Relaxed point defects in K2SiAs2 (Ibam)

Each is one defect in a periodic cell, named by the atoms that it adds and removes. Nearby atoms may have rearranged, and its site needn't be the most stable one. Unless it was free, the lattice is the bulk crystal's, which may come from another functional.

One As vacancy (As47K48Si24, charge +1), relaxed in r2SCAN+rVV10:
119
Lattice="10.3989 -6.6085 -9.4869 -10.3989 -6.6085 -9.4869 6.9326 13.2171 -6.3246" pbc="T T T"
Si 6.876 -0.117 -24.028
As 5.897 1.4 -22.433
K 4.575 -1.903 -22.168
K 9.354 1.952 -22.143
Si 6.998 0.06 -20.776
Si 3.45 -6.623 -20.517
As 5.815 -1.296 -19.185
As 8.113 1.365 -19.12
K 4.593 1.908 -19.053
K 1.065 -8.492 -18.959
K 2.339 -1.922 -18.961
K 11.551 1.914 -18.963
As 2.288 -5.289 -18.931
K 5.795 -4.713 -18.937
As 1.174 1.317 -18.917
Si 6.945 0.012 -17.533
Si 3.452 -6.619 -17.343
Si 0.002 -0.024 -17.333
K 4.585 -1.907 -15.872
As 8.089 -1.331 -15.932
As 5.766 1.324 -15.928
K 9.269 1.91 -15.861
K -1.117 -8.486 -15.8
As 2.285 -7.936 -15.766
As -2.295 -5.285 -15.837
As 4.636 -5.282 -15.776
K 1.115 -4.697 -15.775
K -2.343 -1.928 -15.755
As 12.681 1.3 -15.776
K 2.346 1.883 -15.788
K -1.026 4.555 -15.817
K 12.587 4.628 -15.77
K 5.817 4.684 -15.798
As 15.876 5.103 -15.81
As 2.306 5.287 -15.809
As 9.19 5.29 -15.766
K 8.059 -4.684 -15.717
As 1.177 -1.343 -15.743
As -1.186 1.289 -15.746
Si 6.927 -0.003 -14.322
Si -3.453 -6.613 -14.246
Si 3.461 -6.595 -14.178
Si 0.001 -0.012 -14.152
Si 3.501 6.606 -14.22
Si 10.364 6.615 -14.173
As -2.213 5.342 -12.895
As -2.273 -7.945 -12.665
K 9.276 -1.875 -12.719
As 5.769 -1.342 -12.725
As 8.087 1.328 -12.718
K 4.591 1.901 -12.676
K 1.184 4.694 -12.656
K -5.749 -8.536 -12.647
K 1.121 -8.49 -12.602
As 4.636 -7.925 -12.6
As -4.608 -5.278 -12.646
As 2.294 -5.251 -12.607
K -1.113 -4.69 -12.637
K 5.806 -4.691 -12.602
K -4.573 -1.899 -12.609
K 2.351 -1.896 -12.601
As 12.678 -1.35 -12.601
As -1.169 -1.33 -12.553
As -5.773 1.318 -12.609
As 1.162 1.335 -12.565
K -2.349 1.917 -12.593
K 11.513 1.899 -12.628
K 8.054 4.693 -12.607
As 4.659 5.276 -12.634
As 11.554 5.277 -12.606
As 9.216 7.947 -12.578
As 2.332 7.953 -12.648
K 5.817 8.531 -12.611
K 12.742 8.496 -12.623
As 9.356 -5.208 -12.351
Si -3.432 -6.618 -11.074
Si 6.933 -0.016 -11.125
Si 3.483 6.607 -11.051
Si 3.44 -6.596 -11.021
Si -0.004 0.006 -10.965
Si 10.389 6.601 -11.012
K -1.106 4.708 -9.586
As -2.265 -5.284 -9.484
K -5.65 -4.685 -9.488
K 7.873 -4.722 -9.48
K 4.569 -1.899 -9.485
As 8.092 -1.364 -9.533
As 5.774 1.313 -9.524
K 9.27 1.897 -9.505
K 5.814 4.691 -9.458
As 2.295 5.274 -9.484
As 4.636 7.939 -9.456
As 4.58 -5.259 -9.431
K 1.113 -4.685 -9.433
K -2.334 -1.898 -9.383
As -5.815 -1.383 -9.439
As 1.157 -1.32 -9.357
As -1.17 1.341 -9.365
K 2.354 1.913 -9.427
As 9.227 5.262 -9.431
K 8.055 8.514 -9.434
Si 6.94 -0.021 -7.936
Si 3.46 6.593 -7.882
Si 0.011 0.026 -7.762
As 5.777 -1.351 -6.335
K 4.618 1.893 -6.335
K 1.109 4.705 -6.346
As 4.616 5.241 -6.296
K 5.814 8.425 -6.289
K -4.581 -1.888 -6.249
K 2.358 -1.9 -6.23
As 1.186 1.362 -6.17
As -1.126 -1.281 -6.113
Si 3.455 6.58 -4.708
Si 0.061 0.062 -4.521
K 2.419 1.943 -3.159
K -2.353 -1.894 -3.112
As 1.249 -1.269 -2.921
Si -0.057 -0.115 -1.272

One As vacancy (As47K48Si24, charge -1), relaxed in r2SCAN+rVV10:
119
Lattice="10.3989 -6.6085 -9.4869 -10.3989 -6.6085 -9.4869 6.9326 13.2171 -6.3246" pbc="T T T"
Si 7.201 0.255 -23.695
K 4.721 -1.838 -22.222
As 5.728 1.355 -22.024
K 9.303 1.91 -21.905
Si 3.438 -6.641 -20.555
Si 6.918 0.013 -20.501
K 1.153 -8.74 -18.97
As 2.25 -5.332 -18.973
K 5.786 -4.711 -18.983
K 2.363 -1.919 -19.009
As 1.176 1.329 -18.993
As 5.737 -1.324 -18.896
As 8.1 1.339 -18.878
K 4.586 1.911 -18.929
K 11.541 1.915 -18.918
Si 3.439 -6.645 -17.396
Si 0.001 0 -17.419
Si 6.915 0.004 -17.331
K 8.066 -4.68 -15.858
K -1.134 -8.519 -15.763
As 2.281 -7.965 -15.806
As -2.301 -5.27 -15.79
As 4.61 -5.286 -15.832
K 1.114 -4.716 -15.811
K -2.35 -1.89 -15.836
K 4.58 -1.905 -15.778
As 1.16 -1.342 -15.84
As 8.101 -1.325 -15.757
As -1.165 1.356 -15.847
As 12.716 1.355 -15.803
K 2.331 1.92 -15.822
K 9.276 1.904 -15.776
K 5.795 4.71 -15.812
K -1.188 4.779 -15.801
K 12.848 4.755 -15.805
As 2.254 5.293 -15.801
As 9.253 5.26 -15.821
As 16.363 5.489 -15.808
As 5.746 1.344 -15.742
Si -0.007 0.006 -14.269
Si -3.483 -6.601 -14.214
Si 3.464 -6.621 -14.236
Si 6.928 0.004 -14.185
Si 3.445 6.621 -14.222
Si 10.419 6.602 -14.243
K -5.849 -8.521 -12.661
As 4.647 -7.951 -12.659
As 2.305 -5.279 -12.653
As 9.211 -5.262 -12.749
K 5.851 -4.717 -12.676
K -4.593 -1.897 -12.659
K 2.333 -1.908 -12.672
K 9.264 -1.921 -12.66
As 12.686 -1.351 -12.667
As -1.193 -1.326 -12.701
As 1.176 1.327 -12.691
K -2.335 1.944 -12.668
K 8.063 4.702 -12.662
As 11.591 5.269 -12.666
As 9.241 7.939 -12.671
K 1.115 -8.518 -12.645
As -2.318 -7.933 -12.627
As -4.651 -5.255 -12.64
K -1.129 -4.697 -12.636
As 5.754 -1.336 -12.609
As -5.781 1.335 -12.626
As 8.114 1.33 -12.606
K 4.59 1.905 -12.619
K 11.528 1.909 -12.64
K 1.088 4.707 -12.614
As 4.627 5.282 -12.649
As 2.289 7.955 -12.637
K 5.8 8.541 -12.631
K 12.774 8.516 -12.65
As -2.287 5.28 -12.524
Si -3.494 -6.594 -11.056
Si 3.483 -6.616 -11.077
Si -0.013 -0.001 -11.118
Si 3.464 6.616 -11.061
Si 10.41 6.604 -11.089
Si 6.946 -0.015 -11.039
As 1.16 -1.347 -9.556
As -1.188 1.334 -9.552
As -2.323 -5.262 -9.477
As 4.656 -5.277 -9.5
K -5.972 -4.788 -9.487
K 1.128 -4.718 -9.479
K 8.128 -4.749 -9.497
K -2.369 -1.907 -9.527
K 4.589 -1.918 -9.483
As -5.811 -1.397 -9.493
As 8.119 -1.359 -9.458
As 5.78 1.326 -9.464
K 2.326 1.896 -9.517
K 9.286 1.888 -9.47
K 5.821 4.712 -9.5
As 2.311 5.274 -9.474
As 9.233 5.267 -9.513
As 4.637 7.96 -9.485
K 8.075 8.532 -9.505
K -1.142 4.71 -9.438
Si -0.021 -0.011 -7.973
Si 6.943 -0.013 -7.883
Si 3.483 6.62 -7.901
K 2.33 -1.895 -6.385
As -1.209 -1.32 -6.405
As 1.166 1.327 -6.423
K 4.592 1.914 -6.368
K -4.565 -1.896 -6.306
As 5.752 -1.33 -6.311
K 1.117 4.706 -6.334
As 4.656 5.293 -6.321
K 5.805 8.627 -6.325
Si -0.018 0.003 -4.802
Si 3.473 6.615 -4.739
K 2.358 1.894 -3.386
As 1.164 -1.364 -3.309
K -2.228 -1.837 -3.065
Si 0.282 0.216 -1.608

One As vacancy (As47K48Si24, atomic moments summing to 0.5 μB), relaxed in r2SCAN+rVV10:
119
Lattice="10.3989 -6.6085 -9.4869 -10.3989 -6.6085 -9.4869 6.9326 13.2171 -6.3246" pbc="T T T"
Si 7.032 0.067 -23.79
K 4.637 -1.872 -22.186
As 5.762 1.356 -22.158
K 9.278 1.899 -22.068
Si 3.46 -6.615 -20.557
Si 6.953 0.031 -20.587
K 1.107 -8.551 -18.983
As 2.277 -5.295 -18.973
K 5.803 -4.699 -18.974
K 2.349 -1.906 -18.99
As 5.763 -1.315 -19.006
As 1.172 1.326 -18.968
As 8.107 1.35 -18.967
K 4.589 1.91 -18.987
K 11.53 1.908 -18.967
Si 3.46 -6.615 -17.393
Si -0.003 -0.006 -17.391
Si 6.927 0.008 -17.407
K -1.14 -8.513 -15.797
As 2.289 -7.95 -15.822
As -2.295 -5.275 -15.813
As 4.634 -5.279 -15.815
K 1.119 -4.7 -15.808
K 8.069 -4.688 -15.791
K -2.348 -1.902 -15.81
K 4.59 -1.908 -15.821
As 1.17 -1.338 -15.809
As 8.095 -1.331 -15.828
As -1.177 1.327 -15.81
As 5.751 1.332 -15.818
As 12.695 1.333 -15.808
K 2.335 1.903 -15.81
K 9.269 1.907 -15.813
K -1.163 4.68 -15.811
K 5.815 4.689 -15.813
K 12.759 4.707 -15.813
As 2.28 5.286 -15.816
As 9.232 5.269 -15.817
As 16.189 5.312 -15.817
Si -3.466 -6.61 -14.231
Si 3.466 -6.613 -14.232
Si -0.004 -0.003 -14.227
Si 6.925 -0.001 -14.241
Si 3.476 6.6 -14.228
Si 10.4 6.604 -14.23
K -5.808 -8.524 -12.661
K 1.129 -8.517 -12.651
As -2.287 -7.942 -12.653
As 4.646 -7.942 -12.654
As 2.3 -5.275 -12.653
K -1.118 -4.698 -12.651
K -4.584 -1.898 -12.661
K 9.263 -1.897 -12.689
As 5.753 -1.334 -12.658
As 8.097 1.334 -12.654
K 4.586 1.903 -12.653
K 11.522 1.915 -12.651
K 8.063 4.703 -12.652
As 11.577 5.274 -12.651
As 2.301 7.944 -12.661
As 9.232 7.943 -12.651
As -4.629 -5.27 -12.642
As 9.248 -5.245 -12.622
K 5.826 -4.703 -12.647
K 2.337 -1.906 -12.646
As -1.178 -1.334 -12.647
As 12.689 -1.341 -12.644
As -5.769 1.335 -12.643
As 1.169 1.328 -12.643
K -2.339 1.924 -12.643
K 1.127 4.694 -12.646
As -2.267 5.281 -12.647
As 4.648 5.275 -12.645
K 5.814 8.53 -12.635
K 12.751 8.509 -12.647
Si -3.455 -6.613 -11.072
Si 3.47 -6.611 -11.071
Si -0.008 -0.001 -11.061
Si 6.933 -0.011 -11.077
Si 3.47 6.613 -11.067
Si 10.401 6.606 -11.07
As -2.286 -5.281 -9.485
As 4.631 -5.273 -9.487
K 8.029 -4.759 -9.494
K -5.765 -4.718 -9.489
K 1.132 -4.702 -9.485
K -2.338 -1.905 -9.481
K 4.583 -1.91 -9.491
As -5.792 -1.37 -9.487
As 8.101 -1.355 -9.494
As 1.163 -1.335 -9.479
As -1.178 1.334 -9.48
As 5.769 1.323 -9.489
K 2.332 1.91 -9.479
K 9.27 1.904 -9.494
K -1.124 4.711 -9.499
K 5.817 4.707 -9.483
As 2.301 5.276 -9.491
As 9.228 5.27 -9.49
As 4.636 7.951 -9.486
K 8.064 8.527 -9.486
Si -0.001 0.008 -7.894
Si 6.937 -0.009 -7.906
Si 3.47 6.61 -7.906
K -4.576 -1.901 -6.308
K 2.346 -1.896 -6.315
As -1.167 -1.312 -6.297
As 5.76 -1.334 -6.326
As 1.177 1.349 -6.33
K 4.594 1.904 -6.328
K 1.12 4.703 -6.335
As 4.639 5.275 -6.323
K 5.806 8.537 -6.323
Si 0.026 0.028 -4.711
Si 3.467 6.607 -4.742
As 1.203 -1.334 -3.169
K 2.35 1.899 -3.24
K -2.281 -1.869 -3.117
Si 0.123 0.075 -1.501
